Relaxed point defects in Mg3ZnTe4 (Pmn21)

Each is one defect in a periodic cell, named by the atoms that it adds and removes. Nearby atoms may have rearranged, and its site needn't be the most stable one. Unless it was free, the lattice is the bulk crystal's, which may come from another functional.

Sb in place of one Te atom (Mg18SbTe23Zn6, charge +1), relaxed in r2SCAN:
48
Lattice="0 7.8119 -7.3756 9.0239 0 -7.3756 -9.0239 -7.8119 -7.3756" pbc="T T T"
Zn 0.015 -1.287 -18.581
Mg 2.132 2.767 -18.355
Te -2.137 -2.555 -17.625
Te -0.009 1.167 -17.553
Mg 2.44 -2.054 -15.072
Zn -3.905 0.972 -15.018
Mg -2.334 -2.738 -14.852
Mg -0.235 -6.371 -14.796
Mg 0.232 1.017 -14.783
Zn 4.624 1.351 -14.801
Mg 6.797 5.283 -14.795
Te -4.514 -1.244 -13.891
Te -2.579 -5.296 -13.835
Te -2.102 2.37 -13.836
Te 2.396 2.444 -13.837
Te 1.519 -4.345 -13.728
Sb 0.002 -1.829 -13.558
Mg -6.84 -5.209 -11.069
Mg -2.246 -5.2 -11.07
Mg -4.4 -1.223 -11.085
Mg 6.76 2.595 -11.109
Mg 4.531 6.515 -11.081
Zn 0.071 -1.374 -10.962
Mg 4.537 -1.241 -11.042
Mg -2.247 2.553 -11.009
Mg 2.233 2.552 -11.038
Te -6.791 -2.506 -10.374
Te -0.012 1.155 -10.17
Te -2.172 5.228 -10.217
Te 2.195 5.23 -10.211
Te -4.533 -6.473 -10.092
Te -2.17 -2.589 -10.107
Te -4.594 1.38 -10.113
Te 2.257 -2.483 -10
Te 4.511 1.346 -10.034
Mg -0.031 1.208 -7.376
Zn 4.344 1.241 -7.389
Mg 2.217 5.202 -7.432
Mg -2.171 -2.724 -7.342
Mg 2.282 -2.674 -7.237
Te -4.333 -1.164 -6.482
Te 4.519 -1.239 -6.479
Te -2.283 2.629 -6.53
Te 2.235 2.566 -6.485
Te 0.034 6.637 -6.459
Te 0.02 -1.373 -6.321
Zn 0.01 -1.321 -3.678
Te -0.027 1.208 -2.804

Sb in place of one Te atom (Mg18SbTe23Zn6, charge +3), loosely relaxed in r2SCAN:
48
Lattice="0 7.8119 -7.3756 9.0239 0 -7.3756 -9.0239 -7.8119 -7.3756" pbc="T T T"
Zn -0.002 -1.249 -18.512
Mg 2.331 2.433 -18.519
Te -2.197 -2.514 -17.659
Te -0.021 1.304 -17.67
Sb 4.221 4.281 -16.283
Mg -2.338 -2.59 -14.878
Zn -4.555 1.312 -14.855
Mg -0.095 1.289 -14.903
Mg 2.198 -2.611 -14.787
Mg -0.012 -6.525 -14.692
Zn 4.628 1.186 -14.617
Mg 6.821 5.094 -14.581
Te 2.336 2.559 -14.098
Te -2.379 -5.231 -13.971
Te -4.563 -1.185 -13.984
Te -0.077 -1.3 -13.855
Te -2.373 2.541 -13.928
Mg 2.192 5.242 -13.369
Zn -0.636 -0.994 -11.375
Mg -2.302 -5.167 -11.195
Mg -4.656 -1.308 -11.214
Mg 2.283 2.492 -11.234
Mg -2.141 2.586 -11.174
Mg -6.783 -5.14 -11.142
Mg 4.565 6.622 -11.12
Mg 4.601 -1.295 -11.031
Mg 6.81 2.603 -11.004
Te 2.128 5.238 -10.425
Te -6.913 -2.51 -10.186
Te -2.329 -2.521 -10.209
Te 0.057 1.186 -10.219
Te -4.537 -6.427 -10.13
Te 4.501 1.308 -10.131
Te -2.113 5.18 -10.071
Te -4.397 1.363 -9.968
Zn 4.451 1.432 -7.501
Mg 2.239 5.225 -7.481
Mg -2.399 -2.642 -7.403
Mg 0.025 1.248 -7.407
Te 4.483 -1.177 -6.689
Te 2.293 2.595 -6.571
Te -6.679 -5.223 -6.499
Te -4.611 -1.285 -6.401
Te -0.169 -1.328 -6.392
Te -2.259 2.452 -6.399
Te 0.024 6.488 -6.402
Zn -0.001 -1.058 -3.799
Te 0.044 1.283 -2.735

Sb in place of one Te atom (Mg18SbTe23Zn6, charge +2, atomic moments summing to 0.5 μB), relaxed in r2SCAN:
48
Lattice="0 7.8119 -7.3756 9.0239 0 -7.3756 -9.0239 -7.8119 -7.3756" pbc="T T T"
Zn 0.021 -1.329 -18.539
Mg 2.172 2.698 -18.229
Te -2.141 -2.579 -17.671
Te -0.049 1.153 -17.54
Mg 2.611 -2.455 -15.072
Zn -3.968 0.999 -15.045
Mg -2.353 -2.776 -14.948
Mg 0.023 1.678 -14.866
Mg -0.272 -6.486 -14.822
Zn 4.576 1.318 -14.813
Mg 6.819 5.256 -14.765
Te -2.574 -5.3 -13.87
Te -4.458 -1.238 -13.916
Te 2.384 2.466 -13.805
Te -2.347 2.566 -13.799
Te 1.531 -4.565 -13.617
Sb 0.008 -2.145 -13.417
Mg -6.853 -5.232 -11.139
Mg -2.258 -5.215 -11.11
Mg -4.395 -1.245 -11.114
Mg 6.76 2.564 -11.142
Mg 4.542 6.541 -11.085
Mg 4.576 -1.264 -10.992
Mg -2.252 2.579 -10.958
Mg 2.243 2.579 -11.004
Zn 0.198 -1.391 -10.881
Te -6.775 -2.543 -10.368
Te -2.13 -2.591 -10.172
Te -0.004 1.142 -10.216
Te -2.13 5.238 -10.18
Te 2.212 5.258 -10.227
Te -4.543 -6.45 -10.118
Te -4.566 1.325 -10.093
Te 4.514 1.339 -10.058
Te 2.326 -2.538 -9.928
Mg 2.255 5.214 -7.458
Mg -2.207 -2.576 -7.374
Mg -0.04 1.223 -7.41
Zn 4.327 1.242 -7.43
Mg 2.324 -2.634 -7.155
Te -2.32 2.59 -6.554
Te 4.572 -1.203 -6.47
Te 2.236 2.575 -6.539
Te -4.415 -1.159 -6.443
Te 0.068 6.584 -6.413
Te 0.024 -1.345 -6.329
Zn 0.023 -1.301 -3.685
Te -0.024 1.212 -2.817

Sb in place of one Te atom (Mg36SbTe47Zn12, charge -1), relaxed in r2SCAN:
96
Lattice="9.0239 7.8119 -7.3756 -9.0239 7.8119 -7.3756 0 15.6239 7.3756" pbc="T T T"
Zn -0.004 14.307 -11.087
Zn 0.139 22.064 -11.025
Te -2.182 13.04 -10.196
Te 2.184 13.051 -10.192
Te 0.005 16.789 -10.191
Te -0.018 24.648 -10.19
Mg 2.268 20.838 -7.463
Zn -4.516 9.124 -7.386
Mg -0.002 9.081 -7.371
Zn 4.52 9.128 -7.374
Mg -2.264 13.04 -7.39
Mg 2.273 13.041 -7.388
Mg 6.772 13.044 -7.39
Zn -4.496 16.944 -7.411
Mg 0.021 16.897 -7.392
Zn 4.509 16.946 -7.409
Mg -2.246 20.85 -7.412
Mg 0.007 24.685 -7.399
Mg -6.761 13.04 -7.347
Te -6.694 10.358 -6.521
Te -2.331 10.381 -6.498
Te 2.331 10.382 -6.501
Te 6.703 10.381 -6.5
Te -4.491 14.45 -6.52
Te 4.517 14.433 -6.499
Te -2.314 18.199 -6.51
Te 2.339 18.181 -6.475
Te -2.327 25.995 -6.502
Te 2.335 25.997 -6.503
Te 0.008 14.294 -6.366
Te 0.003 29.902 -6.378
Te 0.007 22.101 -6.347
Mg -4.502 6.542 -3.684
Zn 0.008 6.499 -3.705
Mg 4.514 6.548 -3.678
Mg -2.255 10.42 -3.687
Mg 2.246 10.41 -3.698
Mg 6.805 10.427 -3.687
Mg -6.78 10.466 -3.687
Mg -4.572 14.335 -3.679
Zn 0.002 14.313 -3.695
Mg 4.523 14.351 -3.691
Mg -6.782 18.197 -3.691
Mg -2.236 18.226 -3.706
Mg 2.256 18.209 -3.696
Mg 6.788 18.225 -3.705
Zn 0.014 22.13 -3.709
Mg -4.503 22.167 -3.692
Mg 4.522 22.177 -3.684
Mg -2.24 26.018 -3.705
Mg 2.254 26.026 -3.704
Te -2.173 5.233 -2.822
Te 2.186 5.246 -2.799
Te 0.001 9.009 -2.818
Sb -6.804 13.036 -2.808
Te -2.166 13.075 -2.82
Te 2.186 13.063 -2.813
Te 6.835 13.077 -2.824
Te 0.007 16.822 -2.796
Te -6.833 20.87 -2.819
Te -2.17 20.88 -2.806
Te 2.191 20.87 -2.802
Te 6.851 20.882 -2.809
Te 0.011 24.637 -2.795
Te -4.504 9.127 -2.688
Te 4.52 9.159 -2.698
Te -4.488 16.982 -2.682
Te 4.522 16.958 -2.676
Te -4.504 24.765 -2.682
Te 4.515 24.776 -2.662
Mg 0.007 1.262 -0.007
Mg 0 9.068 -0.007
Mg -2.283 13.039 -0.027
Mg 2.273 13.026 -0.014
Zn -4.508 16.913 -0.028
Mg 0 16.887 0.005
Zn 4.517 16.92 -0.022
Mg -6.751 20.836 -0.017
Mg -2.267 20.836 -0.01
Mg 2.273 20.838 -0.008
Mg 6.76 20.835 -0.013
Te -2.33 10.387 0.864
Te 2.337 10.376 0.871
Te -4.507 14.43 0.911
Te 4.519 14.42 0.884
Te -2.33 18.187 0.879
Te 2.337 18.183 0.883
Te -4.508 22.237 0.884
Te 4.517 22.24 0.89
Te -0.014 6.492 1.005
Te 0.002 14.281 1.001
Te 0.003 22.098 1.005
Zn 0.013 14.311 3.661
Mg -2.243 18.209 3.675
Mg 2.252 18.22 3.685
Te 0.004 16.816 4.562

Sb in place of one Te atom (Mg36SbTe47Zn12, atomic moments summing to 0.5 μB), relaxed in r2SCAN:
96
Lattice="9.0239 7.8119 -7.3756 -9.0239 7.8119 -7.3756 0 15.6239 7.3756" pbc="T T T"
Zn 0.014 14.302 -11.099
Zn -0.022 21.949 -11.078
Te -2.167 13.044 -10.208
Te 2.187 13.035 -10.201
Te 0.025 16.831 -10.205
Te 0.015 24.528 -10.19
Zn -4.486 9.086 -7.417
Mg 0.007 9.052 -7.382
Zn 4.508 9.09 -7.396
Mg -6.766 13.022 -7.41
Mg -2.247 13.002 -7.407
Mg 2.274 13.006 -7.397
Mg 6.746 13.003 -7.409
Zn -4.505 16.909 -7.397
Mg 0.012 16.878 -7.389
Zn 4.508 16.933 -7.4
Mg -2.271 20.814 -7.387
Mg 0.001 24.665 -7.386
Mg 2.267 20.88 -7.322
Te -6.686 10.349 -6.575
Te 6.689 10.347 -6.516
Te -2.321 10.351 -6.509
Te 2.332 10.353 -6.506
Te -4.494 14.393 -6.534
Te 4.512 14.419 -6.514
Te -2.324 18.158 -6.505
Te 2.331 18.184 -6.507
Te -2.33 25.974 -6.514
Te 2.334 25.972 -6.515
Te 0.013 14.271 -6.384
Te 0.003 29.885 -6.384
Te -0.032 22.088 -6.321
Mg -6.762 10.41 -3.807
Mg -4.516 6.544 -3.7
Zn 0.002 6.474 -3.722
Mg 4.513 6.517 -3.703
Mg -2.229 10.367 -3.71
Mg 2.243 10.375 -3.708
Mg 6.76 10.365 -3.715
Mg -4.427 14.233 -3.735
Zn 0.036 14.285 -3.722
Mg 4.497 14.337 -3.709
Mg -6.779 18.144 -3.704
Mg -2.244 18.165 -3.703
Mg 2.258 18.194 -3.706
Mg 6.808 18.154 -3.702
Mg -4.51 22.134 -3.699
Zn -0.007 22.092 -3.675
Mg 4.535 22.142 -3.671
Mg -2.233 26.004 -3.715
Mg 2.252 26 -3.713
Te -2.189 5.228 -2.834
Te 2.182 5.219 -2.835
Te 0.005 8.967 -2.81
Te -2.105 13.004 -2.809
Te 2.195 13.024 -2.819
Te 6.772 13.005 -2.815
Te 0.017 16.787 -2.815
Te -6.832 20.812 -2.822
Te -2.192 20.823 -2.809
Te 2.191 20.848 -2.816
Te 6.865 20.817 -2.82
Te 0.006 24.61 -2.803
Te 4.502 9.109 -2.684
Te -4.526 9.163 -2.69
Sb -6.842 13.129 -2.733
Te -4.512 16.866 -2.69
Te 4.522 16.93 -2.69
Te -4.503 24.743 -2.701
Te 4.517 24.749 -2.68
Mg -0.011 1.235 -0.029
Mg 0 9.031 -0.005
Mg -2.257 12.995 -0.009
Mg 2.27 12.993 -0.019
Zn -4.506 16.901 -0.022
Mg 0.007 16.856 -0.011
Zn 4.512 16.907 -0.032
Mg -6.753 20.812 -0.024
Mg -2.266 20.816 -0.016
Mg 2.269 20.815 -0.02
Mg 6.758 20.812 -0.024
Te -2.32 10.342 0.872
Te 2.329 10.337 0.868
Te -4.471 14.417 0.922
Te 4.507 14.403 0.875
Te -2.324 18.164 0.857
Te 2.335 18.163 0.862
Te -4.511 22.215 0.873
Te 4.516 22.21 0.871
Te -0.023 6.433 0.998
Te 0.01 14.256 1.004
Te 0.002 22.074 0.994
Zn 0.017 14.268 3.666
Mg -2.246 18.191 3.659
Mg 2.247 18.187 3.66
Te 0.001 16.783 4.548
